Relaxed structures from a DFT study of the reaction N-H* + SiMe3(NMe2) → N-SiMe3* + HNMe2 (first ligand exchange) on Si(100)-(2×1), with one NH2 and one H on each dimer, and every NH2 on the same side of the row

They can include metastable forms and reference structures, such as a clean host or a free molecule. Learned potentials proposed many of the starting structures, and made any amorphous part.

A slab (C5H43N5Si57), relaxed in r2SCAN+rVV10 with the first 32 atoms held:
110
Lattice="10.8715 0 0 0 10.8715 0 0 0 30" pbc="T T F"
H 0.806 0.806 6.005
H 6.239 0.804 6
H 1.912 1.912 6.005
H 7.35 1.914 6
H 3.524 3.524 6.005
H 8.957 3.522 6
H 4.63 4.63 6.005
H 10.068 4.632 6
H 0.804 6.239 6
H 6.242 6.242 6.005
H 7.348 7.348 6.005
H 1.914 7.35 6
H 3.522 8.957 6
H 8.959 8.959 6.005
H 4.632 10.068 6
H 10.066 10.066 6.005
Si 0 0 6.928
Si 5.436 0 6.928
Si 2.718 2.718 6.928
Si 8.154 2.718 6.928
Si 0 5.436 6.928
Si 5.436 5.436 6.928
Si 2.718 8.154 6.928
Si 8.154 8.154 6.928
Si 4.077 1.359 8.287
Si 9.513 1.359 8.287
Si 1.359 4.077 8.287
Si 6.795 4.077 8.287
Si 4.077 6.795 8.287
Si 9.513 6.795 8.287
Si 1.359 9.513 8.287
Si 6.795 9.513 8.287
Si 8.131 0.022 9.642
Si 5.453 2.697 9.644
Si 10.849 2.744 9.645
Si 8.177 5.415 9.643
Si 2.694 5.458 9.645
Si 0.023 8.126 9.64
Si 5.414 8.177 9.645
Si 2.742 10.851 9.642
Si 1.364 1.365 10.918
Si 4.069 4.075 10.927
Si 6.796 6.795 10.922
Si 9.51 9.503 10.911
Si 6.792 1.361 11.076
Si 9.516 4.085 11.084
Si 1.356 6.791 11.083
Si 4.076 9.514 11.081
Si 5.441 5.429 12.236
Si 8.159 8.15 12.244
Si 0.013 10.854 12.213
Si 2.711 2.721 12.257
Si 8.155 2.719 12.468
Si 0.007 5.434 12.498
Si 2.722 8.145 12.476
Si 5.442 10.869 12.478
Si 9.603 1.281 13.675
Si 4.011 1.426 13.728
Si 6.732 4.15 13.728
Si 4.168 6.729 13.719
Si 9.444 6.87 13.742
Si 6.882 9.45 13.729
Si 1.296 9.585 13.716
Si 1.437 4.012 13.765
Si 2.204 0.517 14.926
Si 4.935 3.223 14.939
Si 7.641 5.948 14.948
Si 10.367 8.681 14.938
Si 0.465 2.218 14.957
Si 3.251 4.956 14.973
Si 5.949 7.672 14.967
Si 8.675 10.406 14.951
H 2.577 0.129 16.327
H 5.311 2.85 16.343
H 8 5.57 16.35
H 10.755 8.333 16.341
N 10.666 2.594 16.502
N 8.368 0.087 16.588
N 2.978 5.467 16.625
N 5.61 8.162 16.609
H 7.748 0.887 16.653
H 2.332 6.24 16.737
H 5.121 9.044 16.704
H 10.092 1.852 16.892
H 0.326 3.041 17.246
H 5.13 7.466 17.169
H 8.031 10.246 17.225
H 2.718 4.741 17.281
H 10.633 5.678 17.254
H 8.582 3.417 17.989
H 9.677 6.787 18.231
C 10.5 6.07 18.267
H 0.526 6.629 18.543
C 8.51 3.857 18.985
H 7.713 4.604 18.956
H 1.069 1.496 19.317
H 2.639 3.364 19.307
H 10.208 1.802 19.428
N 0.54 3.526 19.382
Si 10.108 4.693 19.465
H 2.025 5.014 19.499
H 8.208 3.083 19.694
C 0.312 2.145 19.773
C 1.862 3.973 19.787
H 0.364 1.998 20.863
H 2.019 3.899 20.875
C 9.949 5.404 21.192
H 9.143 6.142 21.241
H 10.867 5.904 21.509
H 9.726 4.625 21.926

A slab (C5H43N5Si57), relaxed in r2SCAN+rVV10 with the first 32 atoms held:
110
Lattice="10.8715 0 0 0 10.8715 0 0 0 30" pbc="T T F"
H 0.806 0.806 6.005
H 6.239 0.804 6
H 1.912 1.912 6.005
H 7.35 1.914 6
H 3.524 3.524 6.005
H 8.957 3.522 6
H 4.63 4.63 6.005
H 10.068 4.632 6
H 0.804 6.239 6
H 6.242 6.242 6.005
H 7.348 7.348 6.005
H 1.914 7.35 6
H 3.522 8.957 6
H 8.959 8.959 6.005
H 4.632 10.068 6
H 10.066 10.066 6.005
Si 0 0 6.928
Si 5.436 0 6.928
Si 2.718 2.718 6.928
Si 8.154 2.718 6.928
Si 0 5.436 6.928
Si 5.436 5.436 6.928
Si 2.718 8.154 6.928
Si 8.154 8.154 6.928
Si 4.077 1.359 8.287
Si 9.513 1.359 8.287
Si 1.359 4.077 8.287
Si 6.795 4.077 8.287
Si 4.077 6.795 8.287
Si 9.513 6.795 8.287
Si 1.359 9.513 8.287
Si 6.795 9.513 8.287
Si 8.132 0.024 9.641
Si 5.462 2.698 9.644
Si 10.848 2.741 9.646
Si 8.173 5.41 9.643
Si 2.695 5.459 9.642
Si 0.025 8.134 9.644
Si 5.412 8.176 9.644
Si 2.735 10.848 9.643
Si 1.353 1.354 10.923
Si 4.081 4.083 10.918
Si 6.789 6.788 10.92
Si 9.515 9.518 10.919
Si 6.805 1.364 11.08
Si 9.51 4.076 11.084
Si 1.361 6.794 11.08
Si 4.071 9.511 11.079
Si 2.73 2.708 12.221
Si 8.166 8.139 12.221
Si 10.861 0.005 12.256
Si 5.431 5.439 12.255
Si 8.165 2.714 12.497
Si 0.004 5.432 12.476
Si 2.722 8.145 12.485
Si 5.446 10.866 12.46
Si 4.032 1.434 13.706
Si 1.439 3.991 13.697
Si 6.72 4.145 13.733
Si 9.451 6.869 13.726
Si 6.888 9.441 13.687
Si 1.278 9.569 13.722
Si 9.598 1.299 13.776
Si 4.155 6.732 13.758
Si 2.237 0.494 14.889
Si 4.911 3.241 14.939
Si 7.651 5.946 14.933
Si 0.565 2.213 14.985
Si 3.174 4.953 14.959
Si 5.973 7.681 14.959
Si 10.35 8.669 14.953
Si 8.635 10.38 14.972
H 2.596 0.136 16.294
H 5.294 2.851 16.336
H 8.017 5.583 16.342
H 10.725 8.279 16.348
N 2.531 5.428 16.492
N 5.736 8.21 16.615
N 8.174 10.82 16.595
H 7.783 0.875 16.709
N 0.423 2.621 16.671
H 5.031 8.921 16.764
H 10.465 3.101 16.993
H 1.973 4.747 16.991
H 3.041 6.034 17.116
H 7.568 10.147 17.053
H 0.7 1.896 17.329
H 5.629 7.487 17.314
H 2.332 8.949 17.368
H 4.223 0.69 17.745
H 0.025 9.958 18.304
C 2.498 8.817 18.439
H 10.112 0.62 18.621
H 3.41 8.227 18.571
C 4.241 0.455 18.811
H 1.67 8.222 18.832
H 5.12 10.705 19.008
C 10.863 10.793 19.004
N 1.294 0.573 19.091
H 4.387 1.393 19.352
Si 2.696 10.432 19.363
H 0.509 2.486 19.501
C 1.226 1.77 19.919
H 2.198 2.265 19.959
H 10.502 10.421 19.978
H 0.908 1.554 20.952
C 2.871 10.033 21.189
H 3.716 9.362 21.366
H 1.976 9.543 21.58
H 3.041 0.062 21.784

A slab (C5H43N5Si57), relaxed in r2SCAN+rVV10 with the first 32 atoms held:
110
Lattice="10.8715 0 0 0 10.8715 0 0 0 30" pbc="T T F"
H 0.806 0.806 6.005
H 6.239 0.804 6
H 1.912 1.912 6.005
H 7.35 1.914 6
H 3.524 3.524 6.005
H 8.957 3.522 6
H 4.63 4.63 6.005
H 10.068 4.632 6
H 0.804 6.239 6
H 6.242 6.242 6.005
H 7.348 7.348 6.005
H 1.914 7.35 6
H 3.522 8.957 6
H 8.959 8.959 6.005
H 4.632 10.068 6
H 10.066 10.066 6.005
Si 0 0 6.928
Si 5.436 0 6.928
Si 2.718 2.718 6.928
Si 8.154 2.718 6.928
Si 0 5.436 6.928
Si 5.436 5.436 6.928
Si 2.718 8.154 6.928
Si 8.154 8.154 6.928
Si 4.077 1.359 8.287
Si 9.513 1.359 8.287
Si 1.359 4.077 8.287
Si 6.795 4.077 8.287
Si 4.077 6.795 8.287
Si 9.513 6.795 8.287
Si 1.359 9.513 8.287
Si 6.795 9.513 8.287
Si 8.131 0.024 9.646
Si 5.463 2.695 9.641
Si 10.848 2.739 9.644
Si 8.175 5.41 9.642
Si 2.695 5.461 9.643
Si 0.022 8.136 9.644
Si 5.411 8.177 9.643
Si 2.737 10.848 9.643
Si 1.354 1.355 10.922
Si 4.083 4.079 10.912
Si 6.792 6.792 10.915
Si 9.516 9.519 10.925
Si 6.797 1.362 11.086
Si 9.507 4.071 11.082
Si 1.358 6.8 11.08
Si 4.074 9.514 11.081
Si 2.73 2.712 12.219
Si 5.438 5.434 12.24
Si 8.158 8.145 12.226
Si 10.87 0.005 12.258
Si 8.161 2.709 12.497
Si 0.003 5.428 12.468
Si 2.721 8.153 12.485
Si 5.439 10.868 12.477
Si 4.007 1.433 13.72
Si 1.454 4.006 13.693
Si 6.72 4.147 13.732
Si 4.164 6.731 13.731
Si 9.442 6.859 13.714
Si 6.886 9.443 13.709
Si 1.288 9.583 13.739
Si 9.602 1.297 13.767
Si 2.213 0.515 14.944
Si 4.915 3.231 14.942
Si 7.645 5.946 14.938
Si 10.355 8.649 14.935
Si 0.533 2.264 14.987
Si 3.218 4.956 14.96
Si 5.958 7.677 14.963
Si 8.655 10.376 14.975
H 2.635 0.129 16.327
H 5.289 2.85 16.343
H 8.028 5.573 16.339
H 10.725 8.236 16.325
N 0.29 2.9 16.579
H 10.694 3.795 16.634
N 2.858 5.446 16.596
N 5.651 8.196 16.606
N 8.264 10.822 16.609
H 2.407 6.347 16.696
H 5.064 9.017 16.695
H 7.981 0.906 16.776
H 2.346 4.761 17.141
H 7.659 10.187 17.116
H 5.297 7.479 17.229
H 0.04 2.326 17.386
H 0.376 10.435 17.606
H 2.585 2.02 18.118
H 1.538 9.474 18.524
C 0.675 10.14 18.614
H 3.481 0.787 19.008
H 10.725 9.556 19.036
C 2.699 1.547 19.097
H 8.638 2.174 19.104
H 9.168 0.499 19.262
N 10.696 1.929 19.437
H 10.211 3.968 19.351
C 9.32 1.507 19.647
H 1.047 3.624 19.641
Si 1.101 0.756 19.658
H 3.058 2.3 19.801
C 0.033 3.298 19.874
H 9.026 1.532 20.708
H 10.735 3.435 20.953
C 1.266 0.232 21.451
H 2.059 10.362 21.577
H 0.339 10.656 21.819
H 1.505 1.081 22.096

A slab (C5H43N5Si57), relaxed in r2SCAN+rVV10 with the first 32 atoms held:
110
Lattice="10.8715 0 0 0 10.8715 0 0 0 30" pbc="T T F"
H 0.806 0.806 6.006
H 6.239 0.804 6
H 1.912 1.912 6.006
H 7.35 1.914 6
H 3.524 3.524 6.006
H 8.957 3.522 6
H 4.63 4.63 6.006
H 10.068 4.632 6
H 0.804 6.239 6
H 6.242 6.242 6.006
H 7.348 7.348 6.006
H 1.914 7.35 6
H 3.522 8.957 6
H 8.959 8.959 6.006
H 4.632 10.068 6
H 10.066 10.066 6.006
Si 0 0 6.928
Si 5.436 0 6.928
Si 2.718 2.718 6.928
Si 8.154 2.718 6.928
Si 0 5.436 6.928
Si 5.436 5.436 6.928
Si 2.718 8.154 6.928
Si 8.154 8.154 6.928
Si 4.077 1.359 8.287
Si 9.513 1.359 8.287
Si 1.359 4.077 8.287
Si 6.795 4.077 8.287
Si 4.077 6.795 8.287
Si 9.513 6.795 8.287
Si 1.359 9.513 8.287
Si 6.795 9.513 8.287
Si 8.131 0.024 9.645
Si 5.462 2.696 9.642
Si 10.848 2.741 9.645
Si 8.176 5.411 9.643
Si 2.695 5.46 9.644
Si 0.024 8.134 9.643
Si 5.412 8.177 9.644
Si 2.738 10.849 9.643
Si 1.356 1.357 10.921
Si 4.082 4.079 10.916
Si 6.794 6.792 10.917
Si 9.516 9.517 10.921
Si 6.797 1.362 11.084
Si 9.51 4.075 11.083
Si 1.359 6.798 11.081
Si 4.074 9.513 11.081
Si 10.868 0.004 12.249
Si 2.728 2.713 12.226
Si 5.438 5.436 12.241
Si 8.162 8.144 12.228
Si 8.161 2.711 12.491
Si 0.006 5.429 12.474
Si 2.722 8.15 12.485
Si 5.439 10.867 12.475
Si 4.01 1.431 13.722
Si 1.452 4.005 13.705
Si 6.723 4.148 13.728
Si 4.165 6.729 13.736
Si 9.446 6.862 13.723
Si 6.887 9.442 13.706
Si 1.285 9.584 13.728
Si 9.603 1.297 13.756
Si 2.212 0.51 14.936
Si 4.923 3.228 14.941
Si 7.647 5.945 14.94
Si 10.357 8.661 14.939
Si 0.531 2.252 14.986
Si 3.222 4.95 14.967
Si 5.961 7.678 14.964
Si 8.653 10.382 14.969
H 2.62 0.104 16.319
H 5.312 2.846 16.337
H 8.033 5.568 16.34
H 10.74 8.272 16.335
N 0.268 2.82 16.6
N 2.868 5.436 16.606
N 5.662 8.208 16.604
N 8.257 10.834 16.605
H 7.889 0.895 16.735
H 10.482 3.581 16.713
H 2.416 6.336 16.705
H 5.099 9.046 16.688
H 2.351 4.753 17.149
H 7.683 10.171 17.114
H 5.291 7.506 17.233
H 0.196 2.167 17.387
H 2.856 2.297 17.742
H 10.705 10.363 18.082
H 1.56 10.566 18.403
H 3.549 1.008 18.728
C 3.117 2.011 18.763
C 0.565 10.683 18.832
H 9.121 1.008 19.006
H 3.901 2.689 19.109
H 0.63 4.25 19.069
N 0.326 1.204 19.192
C 9.855 1.378 19.729
H 0.478 10.005 19.696
Si 1.633 2.129 19.889
H 9.649 2.433 19.914
C 1.071 3.909 20.009
H 1.928 4.552 20.226
H 9.699 0.827 20.67
H 0.339 4.067 20.804
H 2.429 0.463 21.557
C 2.095 1.503 21.594
H 2.906 2.093 22.028
H 1.247 1.554 22.282

A slab (C3H36N4Si57), relaxed in r2SCAN+rVV10 with the first 32 atoms held:
100
Lattice="10.8715 0 0 0 10.8715 0 0 0 30" pbc="T T F"
H 0.806 0.806 6.005
H 6.239 0.804 6
H 1.912 1.912 6.005
H 7.35 1.914 6
H 3.524 3.524 6.005
H 8.957 3.522 6
H 4.63 4.63 6.005
H 10.068 4.632 6
H 0.804 6.239 6
H 6.242 6.242 6.005
H 7.348 7.348 6.005
H 1.914 7.35 6
H 3.522 8.957 6
H 8.959 8.959 6.005
H 4.632 10.068 6
H 10.066 10.066 6.005
Si 0 0 6.928
Si 5.436 0 6.928
Si 2.718 2.718 6.928
Si 8.154 2.718 6.928
Si 0 5.436 6.928
Si 5.436 5.436 6.928
Si 2.718 8.154 6.928
Si 8.154 8.154 6.928
Si 4.077 1.359 8.287
Si 9.513 1.359 8.287
Si 1.359 4.077 8.287
Si 6.795 4.077 8.287
Si 4.077 6.795 8.287
Si 9.513 6.795 8.287
Si 1.359 9.513 8.287
Si 6.795 9.513 8.287
Si 8.13 0.022 9.641
Si 5.447 2.698 9.645
Si 10.851 2.743 9.647
Si 8.185 5.412 9.64
Si 2.692 5.457 9.646
Si 0.024 8.121 9.64
Si 5.413 8.178 9.643
Si 2.74 10.858 9.644
Si 1.367 1.373 10.93
Si 4.059 4.07 10.934
Si 6.804 6.795 10.908
Si 9.511 9.501 10.906
Si 6.79 1.362 11.073
Si 9.525 4.087 11.088
Si 1.351 6.784 11.088
Si 4.074 9.518 11.077
Si 5.454 5.425 12.212
Si 8.159 8.148 12.238
Si 0.016 10.846 12.207
Si 2.697 2.735 12.292
Si 5.437 0.002 12.475
Si 8.158 2.718 12.46
Si 0.013 5.426 12.52
Si 2.717 8.148 12.465
Si 9.601 1.273 13.658
Si 4.007 1.425 13.738
Si 6.736 4.149 13.714
Si 4.182 6.733 13.675
Si 9.438 6.869 13.741
Si 6.877 9.449 13.717
Si 1.293 9.58 13.72
Si 1.429 4.017 13.838
Si 2.202 0.508 14.936
Si 4.949 3.222 14.934
Si 7.628 5.95 14.938
Si 10.36 8.676 14.942
Si 8.668 10.401 14.936
Si 0.44 2.185 14.99
Si 3.3 4.985 14.975
Si 5.941 7.676 14.951
H 2.575 0.105 16.332
H 5.34 2.856 16.336
H 7.966 5.569 16.343
H 10.732 8.32 16.349
N 8.358 0.092 16.571
H 7.657 0.821 16.642
N 10.632 2.416 16.565
H 0.425 5.422 16.647
N 3.195 5.625 16.597
N 5.598 8.163 16.587
H 2.687 6.496 16.687
H 5.145 9.061 16.704
H 9.936 1.696 16.767
H 5.116 7.47 17.148
H 8.126 10.239 17.24
H 2.899 5 17.334
H 2.701 2.898 17.466
C 0.064 5.141 17.639
H 9.874 5.396 17.676
Si 0.276 3.31 17.956
C 2.06 2.881 18.354
H 0.583 5.761 18.375
H 2.107 1.859 18.741
H 2.503 3.538 19.108
H 9.009 3.019 19.166
C 10.056 2.792 19.378
H 10.137 1.719 19.569
H 10.327 3.316 20.297

A slab (C3H36N4Si57), relaxed in r2SCAN+rVV10 with the first 32 atoms held:
100
Lattice="10.8715 0 0 0 10.8715 0 0 0 30" pbc="T T F"
H 0.806 0.806 6.005
H 6.239 0.804 6
H 1.912 1.912 6.005
H 7.35 1.914 6
H 3.524 3.524 6.005
H 8.957 3.522 6
H 4.63 4.63 6.005
H 10.068 4.632 6
H 0.804 6.239 6
H 6.242 6.242 6.005
H 7.348 7.348 6.005
H 1.914 7.35 6
H 3.522 8.957 6
H 8.959 8.959 6.005
H 4.632 10.068 6
H 10.066 10.066 6.005
Si 0 0 6.928
Si 5.436 0 6.928
Si 2.718 2.718 6.928
Si 8.154 2.718 6.928
Si 0 5.436 6.928
Si 5.436 5.436 6.928
Si 2.718 8.154 6.928
Si 8.154 8.154 6.928
Si 4.077 1.359 8.287
Si 9.513 1.359 8.287
Si 1.359 4.077 8.287
Si 6.795 4.077 8.287
Si 4.077 6.795 8.287
Si 9.513 6.795 8.287
Si 1.359 9.513 8.287
Si 6.795 9.513 8.287
Si 8.132 0.023 9.645
Si 5.466 2.694 9.639
Si 10.848 2.739 9.646
Si 8.179 5.405 9.64
Si 2.695 5.461 9.642
Si 0.02 8.14 9.645
Si 5.411 8.177 9.643
Si 2.731 10.851 9.645
Si 1.347 1.354 10.932
Si 4.086 4.078 10.907
Si 6.795 6.786 10.907
Si 9.518 9.526 10.932
Si 6.801 1.363 11.084
Si 9.508 4.068 11.087
Si 1.358 6.802 11.076
Si 4.069 9.515 11.079
Si 2.74 2.708 12.216
Si 5.444 5.427 12.233
Si 8.166 8.133 12.216
Si 10.857 0.014 12.284
Si 5.436 0.001 12.468
Si 8.165 2.702 12.503
Si 0.007 5.431 12.465
Si 2.712 8.158 12.484
Si 4.006 1.427 13.724
Si 1.462 4.006 13.679
Si 6.729 4.145 13.727
Si 4.155 6.723 13.709
Si 9.444 6.853 13.717
Si 6.861 9.414 13.676
Si 9.576 1.289 13.812
Si 1.288 9.59 13.752
Si 4.927 3.225 14.936
Si 7.638 5.952 14.925
Si 5.921 7.669 14.947
Si 10.355 8.648 14.942
Si 2.21 0.525 14.954
Si 0.531 2.279 14.977
Si 3.234 4.948 14.952
Si 8.601 10.313 14.972
H 2.617 0.159 16.346
H 5.293 2.85 16.341
H 8.019 5.59 16.327
H 10.719 8.256 16.343
N 0.263 2.981 16.55
H 0.365 3.989 16.521
N 5.401 8.199 16.512
H 7.068 0.116 16.641
N 2.934 5.468 16.592
N 7.938 10.472 16.582
H 2.363 6.295 16.719
H 8.114 2.34 17.049
H 4.891 7.525 17.068
H 6.099 8.675 17.07
H 10.703 0.023 17.24
H 2.671 4.764 17.269
H 8.55 10.784 17.324
Si 10.407 2.393 18.011
C 8.557 2.675 17.99
H 8.345 3.743 18.08
C 10.844 0.581 18.17
H 1.027 0.476 18.434
H 8.042 2.167 18.81
H 10.258 0.087 18.95
H 0.102 4.425 19.314
C 0.265 3.351 19.441
H 1.34 3.18 19.527
H 10.675 3.065 20.389

A slab (C3H36N4Si57), relaxed in r2SCAN+rVV10 with the first 32 atoms held:
100
Lattice="10.8715 0 0 0 10.8715 0 0 0 30" pbc="T T F"
H 0.806 0.806 6.005
H 6.239 0.804 6
H 1.912 1.912 6.005
H 7.35 1.914 6
H 3.524 3.524 6.005
H 8.957 3.522 6
H 4.63 4.63 6.005
H 10.068 4.632 6
H 0.804 6.239 6
H 6.242 6.242 6.005
H 7.348 7.348 6.005
H 1.914 7.35 6
H 3.522 8.957 6
H 8.959 8.959 6.005
H 4.632 10.068 6
H 10.066 10.066 6.005
Si 0 0 6.928
Si 5.436 0 6.928
Si 2.718 2.718 6.928
Si 8.154 2.718 6.928
Si 0 5.436 6.928
Si 5.436 5.436 6.928
Si 2.718 8.154 6.928
Si 8.154 8.154 6.928
Si 4.077 1.359 8.287
Si 9.513 1.359 8.287
Si 1.359 4.077 8.287
Si 6.795 4.077 8.287
Si 4.077 6.795 8.287
Si 9.513 6.795 8.287
Si 1.359 9.513 8.287
Si 6.795 9.513 8.287
Si 8.133 0.025 9.647
Si 5.466 2.694 9.639
Si 10.847 2.739 9.646
Si 8.178 5.404 9.64
Si 2.695 5.461 9.643
Si 0.021 8.14 9.645
Si 5.412 8.177 9.641
Si 2.73 10.851 9.645
Si 1.345 1.354 10.933
Si 4.086 4.078 10.907
Si 6.794 6.785 10.906
Si 9.52 9.526 10.931
Si 6.803 1.367 11.087
Si 9.507 4.068 11.086
Si 1.356 6.801 11.078
Si 4.072 9.515 11.075
Si 2.741 2.707 12.216
Si 5.441 5.431 12.234
Si 8.169 8.129 12.211
Si 10.857 0.015 12.287
Si 5.436 0.001 12.465
Si 8.163 2.71 12.511
Si 0.003 5.428 12.468
Si 2.718 8.156 12.478
Si 4.012 1.429 13.724
Si 1.463 4.005 13.678
Si 6.722 4.152 13.735
Si 4.156 6.727 13.714
Si 9.447 6.859 13.72
Si 6.874 9.421 13.664
Si 1.293 9.584 13.743
Si 9.579 1.295 13.817
Si 2.213 0.521 14.945
Si 4.925 3.225 14.944
Si 7.641 5.955 14.94
Si 5.946 7.675 14.941
Si 10.356 8.66 14.932
Si 0.535 2.281 14.984
Si 3.234 4.947 14.952
Si 8.593 10.341 14.971
H 2.63 0.142 16.334
H 5.286 2.856 16.348
H 8.014 5.599 16.345
H 10.725 8.262 16.331
H 0.371 3.997 16.516
N 7.875 10.654 16.516
N 0.27 2.988 16.552
N 2.928 5.45 16.595
N 5.626 8.227 16.574
H 4.982 9.009 16.637
H 2.393 6.295 16.738
H 7.268 9.913 16.856
H 8.102 2.369 17.23
H 5.309 7.507 17.214
H 10.651 0.029 17.256
H 8.434 0.15 17.271
H 2.646 4.744 17.262
Si 10.467 2.407 18.043
C 8.628 2.736 18.114
C 10.867 0.585 18.173
H 8.452 3.814 18.169
H 1.06 0.452 18.377
H 10.31 0.109 18.984
H 8.161 2.284 18.994
H 0.278 4.421 19.319
C 0.418 3.342 19.437
H 1.491 3.142 19.472
H 10.866 3.068 20.407

A slab (C3H36N4Si57), relaxed in r2SCAN+rVV10 with the first 32 atoms held:
100
Lattice="10.8715 0 0 0 10.8715 0 0 0 30" pbc="T T F"
H 0.806 0.806 6.006
H 6.239 0.804 6
H 1.912 1.912 6.006
H 7.35 1.914 6
H 3.524 3.524 6.006
H 8.957 3.522 6
H 4.63 4.63 6.006
H 10.068 4.632 6
H 0.804 6.239 6
H 6.242 6.242 6.006
H 7.348 7.348 6.006
H 1.914 7.35 6
H 3.522 8.957 6
H 8.959 8.959 6.006
H 4.632 10.068 6
H 10.066 10.066 6.006
Si 0 0 6.928
Si 5.436 0 6.928
Si 2.718 2.718 6.928
Si 8.154 2.718 6.928
Si 0 5.436 6.928
Si 5.436 5.436 6.928
Si 2.718 8.154 6.928
Si 8.154 8.154 6.928
Si 4.077 1.359 8.287
Si 9.513 1.359 8.287
Si 1.359 4.077 8.287
Si 6.795 4.077 8.287
Si 4.077 6.795 8.287
Si 9.513 6.795 8.287
Si 1.359 9.513 8.287
Si 6.795 9.513 8.287
Si 8.13 0.023 9.642
Si 5.447 2.698 9.646
Si 10.851 2.743 9.647
Si 8.185 5.413 9.64
Si 2.693 5.457 9.647
Si 0.024 8.122 9.64
Si 5.413 8.178 9.643
Si 2.74 10.858 9.645
Si 1.368 1.374 10.93
Si 4.059 4.071 10.934
Si 6.804 6.795 10.908
Si 9.511 9.501 10.907
Si 6.79 1.362 11.073
Si 9.525 4.087 11.088
Si 1.352 6.785 11.088
Si 4.074 9.518 11.077
Si 5.454 5.425 12.212
Si 8.159 8.149 12.238
Si 0.016 10.847 12.207
Si 2.697 2.736 12.292
Si 5.437 0.002 12.476
Si 8.158 2.719 12.46
Si 0.013 5.427 12.52
Si 2.718 8.148 12.465
Si 9.601 1.274 13.659
Si 4.008 1.426 13.738
Si 6.736 4.15 13.714
Si 4.182 6.733 13.674
Si 9.438 6.87 13.74
Si 6.877 9.449 13.717
Si 1.294 9.58 13.719
Si 1.43 4.017 13.838
Si 2.203 0.508 14.935
Si 4.949 3.223 14.934
Si 7.629 5.951 14.938
Si 10.36 8.676 14.941
Si 8.669 10.401 14.936
Si 0.442 2.185 14.99
Si 3.3 4.985 14.975
Si 5.94 7.675 14.95
H 2.576 0.105 16.331
H 5.341 2.857 16.336
H 7.972 5.569 16.342
H 10.733 8.318 16.347
N 8.359 0.091 16.571
H 7.653 0.816 16.643
N 10.636 2.415 16.567
N 3.191 5.622 16.599
N 5.591 8.162 16.586
H 0.415 5.423 16.666
H 2.653 6.474 16.695
H 5.139 9.06 16.699
H 9.936 1.699 16.766
H 5.099 7.469 17.139
H 8.131 10.237 17.241
H 2.921 4.985 17.336
H 2.708 2.887 17.458
C 0.066 5.134 17.66
H 9.876 5.386 17.712
Si 0.286 3.301 17.96
C 2.072 2.871 18.349
H 0.591 5.75 18.395
H 2.121 1.85 18.737
H 2.519 3.53 19.1
H 9.025 2.987 19.177
C 10.075 2.767 19.384
H 10.164 1.694 19.569
H 10.345 3.288 20.306

A slab (C3H36N4Si57), relaxed in r2SCAN+rVV10 with the first 32 atoms held:
100
Lattice="10.8715 0 0 0 10.8715 0 0 0 30" pbc="T T F"
H 0.806 0.806 6.005
H 6.239 0.804 6
H 1.912 1.912 6.005
H 7.35 1.914 6
H 3.524 3.524 6.005
H 8.957 3.522 6
H 4.63 4.63 6.005
H 10.068 4.632 6
H 0.804 6.239 6
H 6.242 6.242 6.005
H 7.348 7.348 6.005
H 1.914 7.35 6
H 3.522 8.957 6
H 8.959 8.959 6.005
H 4.632 10.068 6
H 10.066 10.066 6.005
Si 0 0 6.928
Si 5.436 0 6.928
Si 2.718 2.718 6.928
Si 8.154 2.718 6.928
Si 0 5.436 6.928
Si 5.436 5.436 6.928
Si 2.718 8.154 6.928
Si 8.154 8.154 6.928
Si 4.077 1.359 8.287
Si 9.513 1.359 8.287
Si 1.359 4.077 8.287
Si 6.795 4.077 8.287
Si 4.077 6.795 8.287
Si 9.513 6.795 8.287
Si 1.359 9.513 8.287
Si 6.795 9.513 8.287
Si 8.13 0.022 9.641
Si 5.447 2.698 9.646
Si 10.851 2.743 9.647
Si 8.185 5.413 9.64
Si 2.693 5.457 9.646
Si 0.024 8.121 9.64
Si 5.413 8.178 9.643
Si 2.74 10.858 9.644
Si 1.367 1.373 10.93
Si 4.059 4.07 10.934
Si 6.804 6.795 10.908
Si 9.511 9.501 10.906
Si 6.79 1.362 11.073
Si 9.524 4.087 11.088
Si 1.351 6.784 11.087
Si 4.074 9.518 11.077
Si 5.455 5.424 12.212
Si 8.159 8.148 12.238
Si 0.016 10.847 12.207
Si 2.697 2.735 12.292
Si 5.437 0.002 12.475
Si 8.158 2.719 12.461
Si 0.012 5.426 12.52
Si 2.717 8.147 12.464
Si 9.601 1.273 13.659
Si 4.009 1.426 13.738
Si 6.736 4.15 13.715
Si 4.182 6.733 13.673
Si 9.438 6.869 13.742
Si 6.876 9.449 13.718
Si 1.293 9.579 13.718
Si 1.428 4.016 13.838
Si 2.204 0.505 14.934
Si 4.948 3.224 14.937
Si 7.629 5.951 14.94
Si 10.36 8.676 14.942
Si 8.668 10.4 14.937
Si 0.443 2.182 14.99
Si 3.297 4.987 14.975
Si 5.939 7.676 14.951
H 2.577 0.099 16.328
H 5.341 2.859 16.337
H 7.972 5.57 16.345
H 10.733 8.319 16.348
N 8.355 0.093 16.57
H 7.65 0.819 16.638
N 10.642 2.41 16.569
N 3.182 5.636 16.593
N 5.59 8.164 16.587
H 0.406 5.421 16.697
H 2.673 6.509 16.67
H 5.137 9.062 16.7
H 9.936 1.7 16.767
H 5.103 7.471 17.143
H 8.126 10.241 17.242
H 2.873 5.017 17.33
H 2.727 2.903 17.409
C 0.072 5.117 17.692
H 9.881 5.361 17.762
Si 0.309 3.281 17.965
C 2.106 2.859 18.31
H 0.604 5.728 18.427
H 2.171 1.829 18.67
H 2.562 3.502 19.069
H 9.075 2.948 19.222
C 10.129 2.723 19.402
H 10.221 1.647 19.566
H 10.419 3.227 20.327
